Relaxed crystal structures

Ir2S3 (Pbcn), no spin, relaxed in r2SCAN:
{"group": "Pbcn", "cell": {"a": 8.502, "b": 6.028, "c": 6.167}, "sites": [["Ir", "8d", 0.1078, 0.2507, 0.0298], ["S", "8d", 0.1502, 0.3907, 0.391], ["S", "4c", 0, 0.9549, 0.25]]}

Ir3AsS4 (Cc), relaxed in r2SCAN:
{"group": "Cc", "cell": {"a": 14.558, "b": 5.946, "c": 5.995, "beta": 87.25}, "sites": [["Ir", "4a", 0.0664, 0.2474, 0.029], ["Ir", "4a", 0.9407, 0.2499, 0.4779], ["Ir", "4a", 0.2521, 0.7506, 0.0048], ["S", "4a", 0.1038, 0.3884, 0.3871], ["S", "4a", 0.9062, 0.3885, 0.121], ["S", "4a", 0.0029, 0.9545, 0.2536], ["S", "4a", 0.21, 0.8681, 0.4006], ["As", "4a", 0.2951, 0.6294, 0.6186]]}

Ir3AsS4 (C2), no spin, relaxed in r2SCAN:
{"group": "C2", "cell": {"a": 14.556, "b": 5.944, "c": 5.996, "beta": 87.25}, "sites": [["Ir", "4c", 0.0629, 0.249, 0.7768], ["Ir", "4c", 0.0629, 0.7516, 0.2745], ["Ir", "4c", 0.2489, 0.7466, 0.7511], ["S", "4c", 0.1014, 0.3873, 0.1323], ["S", "4c", 0.0966, 0.6105, 0.6339], ["S", "2a", 0, 0.9552, 0], ["S", "2b", 0, 0.0466, 0.5], ["S", "4c", 0.2067, 0.8646, 0.145], ["As", "4c", 0.2082, 0.1272, 0.6364]]}

MgPt3S4 (Pm-3n), no spin, relaxed in r2SCAN:
{"group": "Pm-3n", "cell": {"a": 6.572}, "sites": [["Mg", "2a", 0, 0, 0], ["Pt", "6c", 0.25, 0, 0.5], ["S", "8e", 0.25, 0.25, 0.25]]}

Rh3PS4 (Cc), relaxed in r2SCAN:
{"group": "Cc", "cell": {"a": 14.444, "b": 5.887, "c": 5.921, "beta": 86.39}, "sites": [["Rh", "4a", 0.065, 0.2507, 0.029], ["Rh", "4a", 0.936, 0.2484, 0.4723], ["Rh", "4a", 0.2562, 0.7334, -0.0136], ["S", "4a", 0.1056, 0.3877, 0.3862], ["S", "4a", 0.9048, 0.3838, 0.1111], ["S", "4a", 0.0004, 0.95, 0.2509], ["S", "4a", 0.2122, 0.8624, 0.4013], ["P", "4a", 0.2944, 0.6344, 0.6004]]}
